Relaxed structures: P63/mmc La(0001) on Pm-3n Nb3Pt(111)

4 cells of La(0001) on 1 of Nb3Pt(111), with [1-210] along [10-1]; the film is strained by −2.7% and −2.7% in the plane and +3.9% along its normal. The learned potential PET-MAD placed the film on the substrate, for up to three pairs of terminations. DFT then relaxed up to 6 Å on each side of the interface, with the rest of the substrate held and the rest of the film rigid, and the same atoms of each slab alone.

The strained slab of P63/mmc La(0001) alone (La16), relaxed in r2SCAN+rVV10:
16
Lattice="7.2961 0 0 -3.648 6.3186 0 0 0 22.4" pbc="T T F"
La 4.889 0.683 6.939
La -0.572 3.861 6.939
La 3.065 3.87 6.923
La 1.252 0.69 6.957
La 1.265 2.831 9.725
La 4.891 2.825 9.7
La -0.557 5.965 9.75
La 3.089 5.997 9.742
La -0.566 1.748 12.81
La 3.082 1.748 12.81
La -2.39 4.907 12.81
La 1.258 4.907 12.81
La 1.256 2.8 15.725
La 4.904 2.8 15.725
La -0.568 5.959 15.725
La 3.08 5.959 15.725

The interface (La16Nb24Pt8), relaxed in r2SCAN+rVV10:
48
Lattice="7.2961 0 0 -3.648 6.3186 0 0 0 35.84" pbc="T T F"
Pt -0.008 4.213 7.072
Nb 6.261 1.465 7.548
Nb 2.901 4.696 7.549
Nb 1.774 0.172 7.551
Pt 3.646 2.106 8.275
Nb 0.853 2.54 8.926
Nb -1.884 4.309 8.928
Nb 1.023 5.793 8.923
Pt 0.001 0.004 9.808
Nb 2.767 0.495 10.403
Nb 5.478 2.151 10.403
Nb 2.691 3.678 10.405
Pt -0.001 4.212 11.142
Nb 5.452 0.004 11.91
Nb 0.923 1.592 11.91
Nb 4.564 4.722 11.913
Pt 3.648 2.106 12.618
Nb -0.93 2.594 13.389
Nb 1.853 4.207 13.382
Nb -0.925 5.818 13.393
Pt 0.016 0.012 14.1
Nb 4.55 0.56 14.921
Nb 1.835 2.096 14.901
Nb 4.563 3.687 14.878
Pt -0.013 4.186 15.461
Nb 2.719 4.775 16.277
Nb 1.769 0.014 16.469
Nb -0.847 1.498 16.455
Pt 3.662 2.206 17.168
Nb 0.641 5.844 17.64
Nb -1.686 4.008 17.69
Nb 1.024 2.926 17.766
La 3.361 4.962 19.483
La 2.229 1.236 19.872
La 5.636 1.66 19.904
La 0.048 4.505 20.508
La 3.675 2.588 23.073
La -1.893 5.648 23.126
La 0.097 2.416 23.204
La 1.847 5.751 23.175
La 1.85 1.491 26.106
La 5.498 1.491 26.106
La 0.026 4.65 26.106
La 3.674 4.65 26.106
La 0.024 0.439 29.021
La 3.672 0.439 29.021
La -1.8 3.599 29.021
La 1.848 3.599 29.021
